Relaxed crystal structures

NdCoRuSi2 (I-4m2), relaxed in r2SCAN:
{"group": "I-4m2", "cell": {"a": 4.054, "c": 9.921}, "sites": [["Nd", "2a", 0, 0, 0], ["Co", "2c", 0, 0.5, 0.25], ["Ru", "2d", 0, 0.5, 0.75], ["Si", "4e", 0, 0, 0.3659]]}

CaCoRhSi2 (I-4m2), relaxed in r2SCAN:
{"group": "I-4m2", "cell": {"a": 3.972, "c": 9.961}, "sites": [["Ca", "2a", 0, 0, 0], ["Co", "2c", 0, 0.5, 0.25], ["Rh", "2d", 0, 0.5, 0.75], ["Si", "4e", 0, 0, 0.3708]]}

NdFeCoSi2 (I-4m2), relaxed in r2SCAN:
{"group": "I-4m2", "cell": {"a": 4, "c": 9.773}, "sites": [["Nd", "2a", 0, 0, 0], ["Co", "2c", 0, 0.5, 0.25], ["Fe", "2d", 0, 0.5, 0.75], ["Si", "4e", 0, 0, 0.3629]]}
